Relaxed structures from a DFT study of interstitial H near the interface of pseudomorphic Al0.5Ga0.5N on GaN(0001)

They can include metastable forms and reference structures, such as a clean host or a free molecule. Learned potentials proposed many of the starting structures, and made any amorphous part.

A periodic cell (Al40Ga120HN160, charge +1), relaxed in r2SCAN:
321
Lattice="12.7344 0 0 0 11.0283 0 0 0 25.6158" pbc="T T T"
N 3.178 1.841 0.68
N 6.364 1.843 0.724
N 9.544 1.84 0.679
N 12.732 1.842 0.725
N 1.586 4.597 0.681
N 4.773 4.599 0.726
N 7.953 4.597 0.679
N 11.14 4.599 0.725
N 3.181 7.356 0.726
N 6.361 7.355 0.679
N 9.548 7.356 0.725
N 12.729 7.354 0.68
N 1.589 10.114 0.727
N 4.77 10.112 0.679
N 7.956 10.114 0.724
N 11.136 10.111 0.68
Ga 4.766 0.919 1.337
Ga 7.96 0.925 1.348
Ga 11.132 0.919 1.337
Ga 0.001 3.682 1.35
Ga 3.174 3.676 1.338
Ga 6.369 3.682 1.349
Ga 9.54 3.676 1.337
Ga 1.582 6.433 1.338
Ga 4.777 6.44 1.349
Ga 7.949 6.433 1.337
Ga 11.143 6.439 1.349
Ga 3.185 9.197 1.349
Ga 6.358 9.191 1.337
Ga 9.551 9.197 1.349
Ga 12.724 9.19 1.338
Ga 1.593 0.926 1.35
N 1.59 0.923 3.302
N 4.77 0.921 3.294
N 7.957 0.923 3.301
N 11.137 0.92 3.294
N 3.178 3.678 3.295
N 6.365 3.68 3.301
N 9.545 3.678 3.294
N 12.732 3.68 3.302
N 1.586 6.435 3.295
N 4.774 6.437 3.302
N 7.953 6.435 3.294
N 11.141 6.437 3.302
N 3.182 9.194 3.302
N 6.362 9.192 3.294
N 9.549 9.194 3.301
N 12.729 9.191 3.295
Ga 3.181 1.841 3.932
Ga 6.363 1.84 3.928
Ga 9.548 1.841 3.931
Ga 12.729 1.84 3.929
Ga 1.589 4.598 3.933
Ga 4.771 4.597 3.929
Ga 7.956 4.598 3.931
Ga 11.138 4.597 3.928
Ga 3.179 7.354 3.929
Ga 6.365 7.355 3.931
Ga 9.546 7.354 3.928
Ga 12.732 7.355 3.932
Ga 1.587 10.111 3.928
Ga 4.773 10.112 3.931
Ga 7.955 10.111 3.928
Ga 11.139 10.112 3.931
N 3.181 1.84 5.889
N 6.364 1.84 5.886
N 9.548 1.84 5.888
N 12.731 1.84 5.887
N 1.589 4.597 5.89
N 4.772 4.597 5.887
N 7.956 4.597 5.888
N 11.139 4.597 5.887
N 3.18 7.354 5.888
N 6.365 7.354 5.888
N 9.547 7.354 5.886
N 12.732 7.354 5.889
N 1.588 10.111 5.886
N 4.773 10.111 5.888
N 7.956 10.111 5.886
N 11.139 10.111 5.888
Ga 1.588 0.92 6.516
Ga 4.774 0.921 6.517
Ga 7.955 0.92 6.517
Ga 11.139 0.92 6.517
Ga 3.181 3.678 6.518
Ga 6.365 3.677 6.516
Ga 9.548 3.678 6.517
Ga 12.73 3.677 6.517
Ga 1.589 6.435 6.518
Ga 4.773 6.435 6.516
Ga 7.957 6.435 6.517
Ga 11.139 6.435 6.516
Ga 3.18 9.192 6.516
Ga 6.365 9.192 6.517
Ga 9.547 9.191 6.517
Ga 12.731 9.192 6.517
N 1.589 0.919 8.477
N 4.774 0.92 8.475
N 7.956 0.92 8.478
N 11.139 0.919 8.475
N 3.182 3.677 8.479
N 6.366 3.676 8.477
N 9.548 3.677 8.476
N 12.731 3.676 8.48
N 1.589 6.435 8.479
N 4.774 6.435 8.477
N 7.957 6.434 8.476
N 11.139 6.434 8.478
N 3.181 9.192 8.478
N 6.365 9.192 8.476
N 9.547 9.191 8.479
N 12.731 9.192 8.476
Ga 3.183 1.836 9.099
Ga 6.364 1.838 9.105
Ga 9.549 1.839 9.103
Ga 12.729 1.835 9.102
Ga 1.59 4.596 9.101
Ga 4.775 4.597 9.101
Ga 7.958 4.597 9.103
Ga 11.137 4.596 9.103
Ga 3.182 7.354 9.102
Ga 6.367 7.355 9.103
Ga 9.547 7.353 9.107
Ga 12.731 7.355 9.101
Ga 1.588 10.109 9.105
Ga 4.775 10.111 9.103
Ga 7.956 10.11 9.107
Ga 11.14 10.11 9.103
N 3.184 1.834 11.06
N 6.363 1.838 11.069
N 9.55 1.839 11.064
N 12.728 1.831 11.065
N 1.593 4.595 11.07
N 4.776 4.597 11.066
N 7.96 4.598 11.063
N 11.135 4.595 11.067
N 3.183 7.354 11.067
N 6.37 7.355 11.063
N 9.548 7.351 11.071
N 12.732 7.355 11.063
N 1.587 10.107 11.069
N 4.777 10.111 11.064
N 7.955 10.108 11.069
N 11.141 10.11 11.064
Ga 1.589 0.918 11.686
Ga 4.774 0.917 11.698
Ga 7.958 0.919 11.69
Ga 11.135 0.916 11.699
Ga 3.191 3.669 11.675
Ga 6.371 3.677 11.687
Ga 9.544 3.674 11.698
Ga 12.724 3.67 11.672
Ga 1.589 6.441 11.683
Ga 4.778 6.438 11.685
Ga 7.956 6.433 11.701
Ga 11.141 6.434 11.691
Ga 3.184 9.195 11.688
Ga 6.365 9.19 11.701
Ga 9.549 9.191 11.691
Ga 12.729 9.192 11.698
N 1.62 0.938 13.649
N 7.987 0.938 13.649
N 0.028 3.687 13.634
N 6.399 3.696 13.648
N 4.808 6.455 13.648
N 3.214 9.211 13.648
N 9.58 9.207 13.649
N 4.742 0.903 13.672
N 11.106 0.899 13.672
N 3.17 3.65 13.659
N 9.517 3.657 13.672
N 1.565 6.413 13.663
N 7.928 6.417 13.673
N 11.178 6.449 13.655
N 6.334 9.174 13.672
N 12.703 9.173 13.674
Al 1.613 4.576 14.126
Al 3.182 1.833 14.236
Al 9.546 1.836 14.25
Ga 4.785 4.602 14.243
Al 7.959 4.599 14.247
Al 0.003 7.359 14.24
Ga 3.189 7.358 14.248
Al 6.371 7.357 14.249
Al 4.777 10.112 14.246
Al 11.137 10.107 14.247
Ga 6.367 1.84 14.258
Ga 12.728 1.831 14.254
Ga 11.135 4.59 14.251
Ga 9.551 7.353 14.262
Ga 1.592 10.11 14.259
Ga 7.959 10.111 14.262
H 0.6 5.201 15.832
N 3.127 1.841 16.142
N 9.51 1.82 16.149
N 1.427 4.631 16.085
N 7.919 4.583 16.146
N 6.337 7.339 16.148
N 4.744 10.107 16.146
N 11.102 10.081 16.146
N 0.013 1.826 16.223
N 6.388 1.865 16.222
N 4.787 4.626 16.215
N 11.175 4.604 16.227
N 12.718 7.322 16.153
N 3.237 7.396 16.219
N 9.583 7.367 16.225
N 1.621 10.127 16.224
N 7.986 10.13 16.224
Al 1.582 0.914 16.796
Ga 4.772 0.918 16.796
Al 7.955 0.923 16.791
Ga 11.11 0.894 16.799
Ga 3.261 3.631 16.826
Al 12.656 3.586 16.845
Al 6.376 3.683 16.789
Ga 9.524 3.67 16.796
Ga 7.952 6.434 16.798
Al 11.138 6.437 16.802
Al 4.792 6.453 16.796
Al 3.199 9.222 16.793
Ga 6.361 9.193 16.797
Al 9.547 9.19 16.792
Ga 12.716 9.198 16.797
Ga 1.639 6.578 16.876
N 1.618 0.941 18.685
N 7.984 0.945 18.683
N 0.024 3.688 18.701
N 3.13 3.671 18.738
N 6.389 3.705 18.68
N 4.806 6.461 18.685
N 11.175 6.454 18.69
N 3.215 9.216 18.685
N 9.579 9.212 18.685
N 4.731 0.912 18.75
N 11.101 0.9 18.756
N 9.51 3.661 18.753
N 1.563 6.428 18.78
N 7.922 6.419 18.754
N 6.328 9.179 18.754
N 12.697 9.173 18.753
Al 3.166 1.832 19.334
Ga 6.369 1.849 19.332
Al 9.536 1.837 19.331
Al 1.57 4.598 19.339
Ga 4.784 4.615 19.34
Al 7.947 4.598 19.33
Ga 11.132 4.604 19.344
Al 6.363 7.358 19.332
Ga 9.551 7.361 19.335
Al 12.714 7.359 19.346
Ga 1.594 10.114 19.336
Al 4.768 10.115 19.332
Ga 7.962 10.119 19.331
Al 11.128 10.107 19.333
Ga 12.731 1.827 19.35
Ga 3.207 7.374 19.358
N 3.14 1.826 21.217
N 9.509 1.821 21.219
N 1.549 4.579 21.219
N 7.916 4.578 21.217
N 6.326 7.336 21.219
N 12.693 7.336 21.226
N 4.734 10.096 21.218
N 11.102 10.091 21.22
N 0.024 1.857 21.297
N 6.391 1.861 21.287
N 4.797 4.618 21.288
N 11.167 4.617 21.293
N 3.212 7.377 21.301
N 9.577 7.373 21.29
N 1.618 10.132 21.29
N 7.985 10.132 21.288
Al 1.591 0.925 21.871
Ga 4.761 0.92 21.866
Al 7.957 0.925 21.865
Ga 11.123 0.915 21.87
Ga 3.167 3.676 21.872
Al 6.366 3.682 21.866
Ga 9.533 3.673 21.868
Al 12.731 3.681 21.87
Ga 1.577 6.433 21.873
Al 4.778 6.441 21.872
Ga 7.944 6.432 21.866
Al 11.14 6.44 21.871
Al 3.184 9.202 21.872
Ga 6.353 9.191 21.866
Al 9.549 9.196 21.866
Ga 12.719 9.191 21.871
N 1.623 0.944 23.759
N 4.735 0.904 23.818
N 7.989 0.944 23.755
N 11.102 0.902 23.821
N 0.031 3.701 23.758
N 3.144 3.661 23.821
N 6.397 3.701 23.756
N 9.511 3.66 23.82
N 1.553 6.417 23.822
N 7.92 6.417 23.819
N 4.807 6.457 23.76
N 11.173 6.457 23.759
N 3.215 9.216 23.76
N 6.327 9.175 23.819
N 9.582 9.215 23.757
N 12.695 9.175 23.822
Ga 0 1.844 24.394
Al 3.176 1.84 24.402
Ga 6.367 1.845 24.392
Al 9.541 1.84 24.4
Al 1.583 4.597 24.403
Ga 4.776 4.602 24.395
Al 7.95 4.597 24.4
Ga 11.142 4.601 24.394
Ga 3.185 7.36 24.395
Al 6.36 7.355 24.401
Ga 9.55 7.359 24.393
Al 12.726 7.354 24.402
Ga 1.592 10.116 24.396
Al 4.768 10.112 24.401
Ga 7.959 10.116 24.392
Al 11.134 10.111 24.401

A periodic cell (Al40Ga120HN160, net moment 1 μB), relaxed in r2SCAN:
321
Lattice="12.7344 0 0 0 11.0283 0 0 0 25.6158" pbc="T T T"
N -0.001 1.842 0.727
N 3.179 1.839 0.681
N 6.367 1.841 0.723
N 9.547 1.839 0.681
N 1.587 4.596 0.681
N 4.774 4.598 0.725
N 7.955 4.596 0.679
N 11.143 4.598 0.727
N 3.183 7.355 0.725
N 6.363 7.354 0.677
N 9.55 7.355 0.725
N 12.73 7.352 0.681
N 1.592 10.113 0.725
N 4.772 10.11 0.677
N 7.958 10.112 0.723
N 11.138 10.111 0.679
Ga 1.594 0.924 1.348
Ga 4.769 0.917 1.332
Ga 7.961 0.923 1.344
Ga 11.135 0.918 1.335
Ga 0.003 3.681 1.35
Ga 3.176 3.676 1.335
Ga 6.37 3.68 1.344
Ga 9.543 3.676 1.335
Ga 1.585 6.431 1.335
Ga 4.78 6.439 1.344
Ga 7.95 6.433 1.332
Ga 11.145 6.438 1.348
Ga 3.188 9.196 1.344
Ga 6.359 9.189 1.334
Ga 9.553 9.196 1.344
Ga 12.727 9.19 1.33
N 1.59 0.922 3.303
N 4.773 0.918 3.288
N 7.956 0.921 3.296
N 11.14 0.92 3.295
N -0.001 3.679 3.306
N 3.179 3.679 3.295
N 6.367 3.678 3.296
N 9.547 3.679 3.295
N 1.589 6.432 3.295
N 4.777 6.437 3.296
N 7.952 6.435 3.288
N 11.14 6.435 3.303
N 3.185 9.194 3.296
N 6.363 9.191 3.291
N 9.548 9.194 3.296
N 12.73 9.192 3.286
Ga 3.186 1.839 3.922
Ga 6.364 1.839 3.925
Ga 9.545 1.839 3.922
Ga 12.731 1.84 3.93
Ga 1.59 4.597 3.934
Ga 4.776 4.599 3.921
Ga 7.954 4.6 3.924
Ga 11.14 4.596 3.93
Ga 3.185 7.355 3.921
Ga 6.366 7.356 3.93
Ga 9.543 7.355 3.921
Ga 12.733 7.357 3.921
Ga 1.589 10.107 3.92
Ga 4.775 10.112 3.929
Ga 7.954 10.111 3.926
Ga 11.14 10.108 3.924
N 3.188 1.837 5.877
N 6.364 1.841 5.883
N 9.541 1.837 5.877
N 12.731 1.841 5.902
N 1.588 4.596 5.904
N 4.777 4.6 5.878
N 7.951 4.601 5.88
N 11.141 4.596 5.902
N 3.187 7.357 5.878
N 6.364 7.355 5.887
N 9.54 7.357 5.878
N 12.732 7.361 5.876
N 1.591 10.104 5.878
N 4.775 10.112 5.886
N 7.954 10.111 5.884
N 11.138 10.105 5.88
Ga 1.603 0.911 6.497
Ga 4.778 0.919 6.519
Ga 7.951 0.918 6.518
Ga 11.126 0.911 6.497
Ga 3.197 3.672 6.498
Ga 6.364 3.677 6.517
Ga 9.532 3.672 6.497
Ga 12.731 3.678 6.527
Ga 4.775 6.435 6.518
Ga 7.954 6.436 6.518
Ga 1.592 6.452 6.497
Ga 11.136 6.452 6.497
Ga 3.185 9.192 6.517
Ga 6.365 9.191 6.521
Ga 9.543 9.192 6.517
Ga 12.732 9.196 6.516
N 1.613 0.901 8.456
N 4.776 0.92 8.478
N 7.953 0.92 8.48
N 11.116 0.901 8.454
N 3.209 3.667 8.455
N 6.364 3.675 8.478
N 9.52 3.667 8.454
N 4.774 6.433 8.481
N 7.955 6.433 8.478
N 1.595 6.466 8.455
N 11.133 6.466 8.456
N 3.188 9.193 8.478
N 6.365 9.191 8.479
N 9.54 9.193 8.478
N 12.732 9.196 8.477
N 12.732 3.678 8.566
Ga 12.731 1.746 9.027
Ga 1.67 4.644 9.026
Ga 11.059 4.643 9.027
Ga 3.19 1.836 9.108
Ga 6.363 1.838 9.116
Ga 9.54 1.836 9.108
Ga 4.785 4.598 9.116
Ga 7.943 4.599 9.113
Ga 3.192 7.364 9.116
Ga 6.365 7.356 9.114
Ga 9.534 7.364 9.116
Ga 12.733 7.362 9.107
Ga 1.597 10.097 9.115
Ga 4.778 10.113 9.114
Ga 7.95 10.112 9.117
Ga 11.132 10.098 9.112
N 12.728 1.793 11.021
Ga 12.733 3.679 10.991
N 1.629 4.621 11.017
N 11.097 4.618 11.021
N 3.179 1.842 11.069
N 6.361 1.839 11.078
N 9.552 1.842 11.068
N 4.768 4.594 11.079
N 7.958 4.597 11.073
N 3.176 7.352 11.078
N 6.365 7.355 11.073
N 9.545 7.352 11.078
N 12.733 7.353 11.068
N 1.586 10.11 11.078
N 4.774 10.113 11.073
N 7.952 10.11 11.078
N 11.14 10.112 11.072
Ga 1.598 0.919 11.706
Ga 4.772 0.918 11.717
Ga 7.954 0.92 11.706
Ga 11.128 0.916 11.716
Ga 3.184 3.671 11.718
Ga 6.365 3.677 11.707
Ga 9.538 3.671 11.716
Ga 1.585 6.443 11.718
Ga 4.774 6.436 11.706
Ga 7.952 6.434 11.717
Ga 11.141 6.444 11.706
Ga 3.185 9.193 11.706
Ga 6.362 9.191 11.717
Ga 9.545 9.193 11.706
Ga 12.729 9.193 11.716
H 12.701 3.658 12.894
N 1.616 0.94 13.662
N 4.738 0.905 13.687
N 7.991 0.942 13.662
N 11.112 0.902 13.687
N 3.145 3.663 13.688
N 6.396 3.695 13.662
N 9.519 3.662 13.687
N 1.559 6.412 13.688
N 7.925 6.416 13.687
N 11.171 6.448 13.662
N 4.805 6.453 13.663
N 3.214 9.211 13.662
N 6.333 9.175 13.687
N 9.579 9.21 13.662
N 12.7 9.169 13.687
N 0.024 3.693 13.902
Al 3.18 1.84 14.274
Ga 6.366 1.84 14.281
Al 9.547 1.839 14.274
Ga 12.732 1.775 14.343
Al 1.638 4.625 14.326
Ga 4.781 4.599 14.282
Al 7.95 4.598 14.27
Ga 11.085 4.629 14.343
Ga 3.189 7.36 14.282
Al 6.365 7.356 14.268
Ga 9.544 7.36 14.282
Al 12.732 7.352 14.275
Ga 1.593 10.104 14.282
Al 4.774 10.113 14.269
Ga 7.956 10.113 14.28
Al 11.137 10.103 14.27
N 3.145 1.821 16.169
N 9.517 1.821 16.168
N 6.394 1.857 16.24
N 1.565 4.583 16.2
N 4.803 4.613 16.241
N 7.923 4.577 16.165
N 6.332 7.335 16.164
N 12.698 7.333 16.169
N 3.211 7.372 16.241
N 9.578 7.372 16.241
N 1.619 10.128 16.242
N 4.74 10.093 16.164
N 7.986 10.129 16.24
N 11.106 10.091 16.165
N 0.027 1.845 16.279
N 11.16 4.62 16.278
Al 1.6 0.917 16.825
Ga 4.766 0.915 16.811
Al 7.959 0.923 16.807
Ga 11.123 0.909 16.83
Al 0.002 3.681 16.828
Ga 3.182 3.67 16.828
Al 6.369 3.68 16.807
Ga 9.53 3.67 16.829
Ga 1.583 6.44 16.828
Al 4.778 6.438 16.807
Ga 7.947 6.43 16.811
Al 11.142 6.446 16.825
Al 3.188 9.195 16.807
Ga 6.356 9.187 16.809
Al 9.55 9.195 16.807
Ga 12.723 9.188 16.814
N 1.628 0.939 18.712
N 7.992 0.942 18.699
N 0.032 3.698 18.713
N 6.4 3.699 18.699
N 4.808 6.455 18.699
N 11.175 6.46 18.712
N 3.217 9.212 18.699
N 9.583 9.213 18.699
N 4.742 0.902 18.769
N 11.105 0.9 18.781
N 3.152 3.658 18.78
N 9.513 3.658 18.781
N 1.557 6.42 18.78
N 7.925 6.416 18.769
N 6.333 9.173 18.767
N 12.7 9.174 18.771
Ga 0.005 1.842 19.347
Al 3.18 1.836 19.347
Ga 6.373 1.845 19.34
Al 9.541 1.836 19.347
Al 1.587 4.595 19.346
Ga 4.783 4.603 19.344
Al 7.95 4.595 19.343
Ga 11.146 4.603 19.347
Ga 3.192 7.36 19.344
Al 6.36 7.352 19.338
Ga 9.553 7.361 19.345
Al 12.728 7.354 19.348
Ga 1.598 10.113 19.346
Al 4.769 10.108 19.338
Ga 7.963 10.116 19.34
Al 11.134 10.106 19.345
N 3.147 1.819 21.234
N 9.512 1.819 21.234
N 1.554 4.577 21.234
N 7.92 4.577 21.232
N 6.329 7.334 21.228
N 12.697 7.334 21.235
N 4.737 10.091 21.228
N 11.105 10.089 21.233
N 0.029 1.857 21.304
N 6.396 1.858 21.299
N 4.805 4.616 21.301
N 11.171 4.615 21.304
N 3.214 7.373 21.301
N 9.579 7.373 21.302
N 1.621 10.128 21.303
N 7.988 10.13 21.298
Al 1.594 0.923 21.872
Ga 4.765 0.915 21.87
Al 7.96 0.923 21.871
Ga 11.131 0.915 21.872
Al 0.002 3.681 21.872
Ga 3.173 3.673 21.871
Al 6.369 3.681 21.871
Ga 9.538 3.673 21.871
Ga 1.581 6.43 21.871
Al 4.778 6.438 21.87
Ga 7.947 6.43 21.87
Al 11.144 6.438 21.872
Al 3.187 9.195 21.871
Ga 6.356 9.187 21.867
Al 9.552 9.195 21.871
Ga 12.723 9.187 21.873
N 1.625 0.942 23.764
N 4.739 0.901 23.825
N 7.993 0.942 23.762
N 11.106 0.901 23.826
N 0.034 3.699 23.764
N 3.147 3.658 23.826
N 6.401 3.699 23.762
N 9.514 3.658 23.826
N 1.555 6.415 23.826
N 7.922 6.415 23.825
N 4.809 6.456 23.762
N 11.176 6.456 23.764
N 3.218 9.213 23.762
N 6.33 9.172 23.822
N 9.584 9.213 23.762
N 12.698 9.172 23.828
Ga 0.003 1.843 24.393
Al 3.179 1.838 24.401
Ga 6.37 1.843 24.391
Al 9.545 1.838 24.401
Al 1.587 4.595 24.401
Ga 4.778 4.6 24.392
Al 7.954 4.596 24.4
Ga 11.145 4.6 24.393
Ga 3.187 7.357 24.392
Al 6.362 7.353 24.398
Ga 9.553 7.357 24.392
Al 12.729 7.352 24.401
Ga 1.595 10.115 24.392
Al 4.771 10.109 24.398
Ga 7.961 10.114 24.391
Al 11.137 10.11 24.4

A periodic cell (Al40Ga120HN160, charge +1), relaxed in r2SCAN:
321
Lattice="12.7344 0 0 0 11.0283 0 0 0 25.6158" pbc="T T T"
N 0.002 1.84 0.732
N 3.182 1.837 0.685
N 6.369 1.839 0.73
N 9.549 1.837 0.685
N 1.59 4.595 0.685
N 4.777 4.596 0.73
N 7.958 4.595 0.685
N 11.145 4.596 0.731
N 3.185 7.354 0.73
N 6.366 7.352 0.684
N 9.553 7.354 0.73
N 12.733 7.352 0.685
N 1.594 10.111 0.731
N 4.774 10.108 0.684
N 7.961 10.11 0.73
N 11.141 10.109 0.685
Ga 4.77 0.916 1.339
Ga 11.137 0.916 1.34
Ga 3.179 3.673 1.339
Ga 9.546 3.673 1.339
Ga 1.587 6.43 1.339
Ga 7.954 6.431 1.339
Ga 6.362 9.187 1.339
Ga 12.729 9.187 1.339
Ga 1.597 0.922 1.352
Ga 7.964 0.922 1.351
Ga 0.006 3.68 1.352
Ga 6.373 3.679 1.351
Ga 4.781 6.437 1.351
Ga 11.148 6.437 1.352
Ga 3.189 9.194 1.351
Ga 9.556 9.194 1.351
N 1.594 0.918 3.307
N 4.774 0.916 3.298
N 7.96 0.918 3.306
N 11.141 0.916 3.3
N 0.002 3.676 3.308
N 3.182 3.674 3.299
N 6.369 3.676 3.305
N 9.549 3.674 3.299
N 1.59 6.431 3.3
N 4.778 6.433 3.306
N 7.957 6.431 3.298
N 11.144 6.433 3.307
N 3.186 9.19 3.306
N 6.365 9.188 3.298
N 9.552 9.19 3.306
N 12.733 9.187 3.298
Ga -0.001 1.836 3.93
Ga 3.186 1.837 3.932
Ga 6.367 1.836 3.929
Ga 9.551 1.837 3.932
Ga 1.593 4.594 3.934
Ga 4.776 4.594 3.929
Ga 7.959 4.595 3.933
Ga 11.142 4.593 3.93
Ga 0.001 7.351 3.933
Ga 3.184 7.35 3.929
Ga 6.368 7.352 3.933
Ga 9.549 7.35 3.93
Ga 1.591 10.106 3.929
Ga 4.777 10.108 3.933
Ga 7.958 10.107 3.93
Ga 11.143 10.107 3.933
N 0 1.833 5.894
N 3.186 1.835 5.891
N 6.367 1.835 5.89
N 9.55 1.835 5.891
N 1.593 4.592 5.895
N 4.777 4.593 5.889
N 7.959 4.593 5.892
N 11.142 4.592 5.894
N 0 7.349 5.893
N 3.184 7.349 5.89
N 6.368 7.35 5.892
N 9.55 7.349 5.891
N 1.592 10.104 5.89
N 4.776 10.106 5.892
N 7.958 10.106 5.891
N 11.143 10.104 5.892
Ga 1.595 0.913 6.513
Ga 4.777 0.915 6.519
Ga 7.957 0.915 6.518
Ga 11.139 0.913 6.513
Ga 0 3.672 6.517
Ga 3.187 3.672 6.515
Ga 6.367 3.673 6.519
Ga 9.548 3.672 6.516
Ga 1.593 6.433 6.517
Ga 4.776 6.43 6.519
Ga 7.958 6.43 6.519
Ga 11.142 6.432 6.517
Ga 0 9.187 6.519
Ga 3.185 9.187 6.519
Ga 6.367 9.187 6.52
Ga 9.549 9.186 6.519
N 1.597 0.909 8.477
N 4.776 0.915 8.479
N 7.957 0.914 8.482
N 11.136 0.909 8.475
N 0 3.669 8.489
N 3.189 3.67 8.476
N 6.367 3.672 8.482
N 9.547 3.67 8.477
N 1.593 6.433 8.479
N 4.776 6.429 8.482
N 7.958 6.429 8.48
N 11.141 6.431 8.482
N 0 9.184 8.482
N 3.185 9.185 8.482
N 6.367 9.186 8.48
N 9.548 9.184 8.482
Ga -0.001 1.815 9.078
Ga 3.188 1.834 9.103
Ga 6.366 1.833 9.109
Ga 9.547 1.833 9.102
Ga 1.605 4.596 9.087
Ga 4.777 4.592 9.108
Ga 7.957 4.593 9.106
Ga 11.132 4.594 9.091
Ga 0.001 7.348 9.107
Ga 3.186 7.349 9.108
Ga 6.368 7.35 9.108
Ga 9.546 7.348 9.108
Ga 1.593 10.1 9.107
Ga 4.778 10.106 9.107
Ga 7.956 10.104 9.109
Ga 11.141 10.1 9.104
N 3.187 1.836 11.067
N 6.364 1.833 11.073
N 9.55 1.835 11.067
N 12.731 1.798 11.054
N 1.601 4.589 11.057
N 4.774 4.591 11.073
N 7.961 4.593 11.068
N 11.139 4.583 11.067
N 0.002 7.343 11.074
N 3.184 7.346 11.074
N 9.547 7.344 11.075
N 6.37 7.35 11.068
N 1.59 10.099 11.074
N 4.778 10.107 11.067
N 7.955 10.104 11.073
N 11.143 10.1 11.068
Ga 0.008 3.63 11.547
Ga 1.604 0.907 11.682
Ga 4.777 0.913 11.707
Ga 7.955 0.913 11.696
Ga 11.128 0.904 11.69
Ga 3.191 3.67 11.703
Ga 6.368 3.672 11.695
Ga 9.542 3.668 11.698
Ga 1.598 6.431 11.7
Ga 4.78 6.431 11.698
Ga 7.953 6.428 11.709
Ga 11.136 6.431 11.689
Ga 3.189 9.187 11.695
Ga 6.364 9.185 11.708
Ga 9.547 9.186 11.695
Ga 12.732 9.183 11.706
H 12.704 4.813 13.28
N 1.616 0.964 13.645
N 0.045 3.834 13.603
N 4.743 0.899 13.676
N 7.987 0.934 13.652
N 11.111 0.918 13.669
N 9.492 3.648 13.675
N 3.178 3.654 13.678
N 6.396 3.69 13.651
N 1.564 6.408 13.682
N 7.928 6.415 13.68
N 11.175 6.435 13.66
N 4.807 6.455 13.655
N 3.212 9.218 13.652
N 6.335 9.172 13.677
N 9.582 9.213 13.652
N 12.702 9.175 13.679
Al 3.198 1.84 14.266
Ga 6.366 1.837 14.275
Al 9.532 1.833 14.267
Ga 12.727 1.757 14.292
Al 1.706 4.618 14.318
Ga 4.797 4.602 14.278
Al 7.934 4.598 14.265
Al 0.002 7.359 14.273
Ga 3.194 7.367 14.276
Al 6.367 7.357 14.263
Ga 9.543 7.365 14.275
Ga 1.595 10.108 14.274
Al 4.778 10.111 14.262
Ga 7.954 10.109 14.275
Al 11.138 10.104 14.261
Ga 10.997 4.621 14.355
N 3.153 1.825 16.156
N 9.515 1.824 16.157
N 0.029 1.881 16.209
N 6.396 1.859 16.232
N 1.571 4.581 16.176
N 4.807 4.617 16.234
N 7.925 4.58 16.158
N 6.335 7.336 16.157
N 12.701 7.338 16.162
N 3.213 7.377 16.231
N 9.582 7.375 16.23
N 1.619 10.139 16.227
N 4.742 10.094 16.155
N 7.988 10.13 16.231
N 11.111 10.102 16.153
N 11.16 4.617 16.259
Al 1.605 0.931 16.804
Ga 4.771 0.915 16.81
Al 7.958 0.922 16.805
Ga 11.124 0.92 16.813
Al 0.008 3.695 16.812
Ga 3.192 3.669 16.827
Al 6.371 3.681 16.807
Ga 9.521 3.666 16.834
Ga 1.588 6.445 16.821
Al 4.782 6.442 16.805
Ga 7.949 6.434 16.811
Al 11.145 6.454 16.819
Al 3.189 9.201 16.803
Ga 6.358 9.188 16.808
Al 9.553 9.2 16.803
Ga 12.726 9.195 16.81
N 1.623 0.948 18.689
N 7.994 0.943 18.694
N 0.035 3.702 18.694
N 6.402 3.7 18.696
N 4.809 6.458 18.694
N 11.178 6.459 18.701
N 3.216 9.217 18.692
N 9.587 9.216 18.692
N 4.742 0.904 18.763
N 11.113 0.908 18.76
N 3.154 3.661 18.772
N 9.516 3.66 18.776
N 1.56 6.42 18.768
N 7.927 6.419 18.764
N 6.335 9.176 18.763
N 12.702 9.178 18.762
Ga 0.008 1.849 19.347
Al 3.18 1.838 19.342
Ga 6.374 1.846 19.342
Al 9.544 1.837 19.345
Al 1.589 4.598 19.343
Ga 4.786 4.606 19.346
Al 7.95 4.598 19.346
Ga 11.149 4.605 19.347
Ga 3.193 7.364 19.343
Al 6.362 7.354 19.339
Ga 9.556 7.363 19.345
Al 12.73 7.356 19.344
Ga 1.599 10.12 19.341
Al 4.771 10.11 19.338
Ga 7.966 10.117 19.341
Al 11.138 10.111 19.339
N 3.147 1.82 21.228
N 9.516 1.819 21.23
N 1.556 4.578 21.229
N 7.923 4.578 21.231
N 6.332 7.335 21.227
N 12.699 7.336 21.23
N 4.74 10.092 21.226
N 11.107 10.093 21.226
N 0.031 1.86 21.298
N 6.398 1.859 21.298
N 4.807 4.617 21.3
N 11.174 4.617 21.3
N 3.215 7.374 21.298
N 9.582 7.374 21.299
N 1.623 10.132 21.296
N 7.99 10.13 21.297
Al 1.596 0.925 21.874
Ga 4.766 0.916 21.872
Al 7.963 0.924 21.873
Ga 11.133 0.916 21.874
Al 0.005 3.683 21.875
Ga 3.175 3.674 21.873
Al 6.371 3.681 21.874
Ga 9.541 3.674 21.873
Ga 1.583 6.432 21.873
Al 4.78 6.44 21.873
Ga 7.949 6.432 21.873
Al 11.147 6.44 21.874
Al 3.188 9.197 21.872
Ga 6.358 9.188 21.871
Al 9.555 9.197 21.872
Ga 12.725 9.19 21.872
N 1.627 0.942 23.765
N 4.741 0.901 23.826
N 7.995 0.942 23.764
N 11.109 0.901 23.828
N 0.036 3.699 23.765
N 3.149 3.658 23.827
N 6.403 3.699 23.765
N 9.517 3.658 23.828
N 1.558 6.415 23.827
N 7.925 6.416 23.828
N 4.811 6.456 23.764
N 11.179 6.456 23.765
N 3.219 9.213 23.763
N 6.333 9.172 23.826
N 9.587 9.213 23.764
N 12.7 9.173 23.827
Ga 0.005 1.843 24.398
Al 3.181 1.838 24.404
Ga 6.372 1.843 24.396
Al 9.548 1.838 24.404
Al 1.589 4.595 24.404
Ga 4.78 4.6 24.396
Al 7.956 4.595 24.404
Ga 11.148 4.6 24.397
Ga 3.189 7.357 24.396
Al 6.364 7.353 24.404
Ga 9.556 7.357 24.396
Al 12.732 7.352 24.404
Ga 1.597 10.114 24.396
Al 4.773 10.109 24.403
Ga 7.964 10.114 24.396
Al 11.14 10.109 24.404
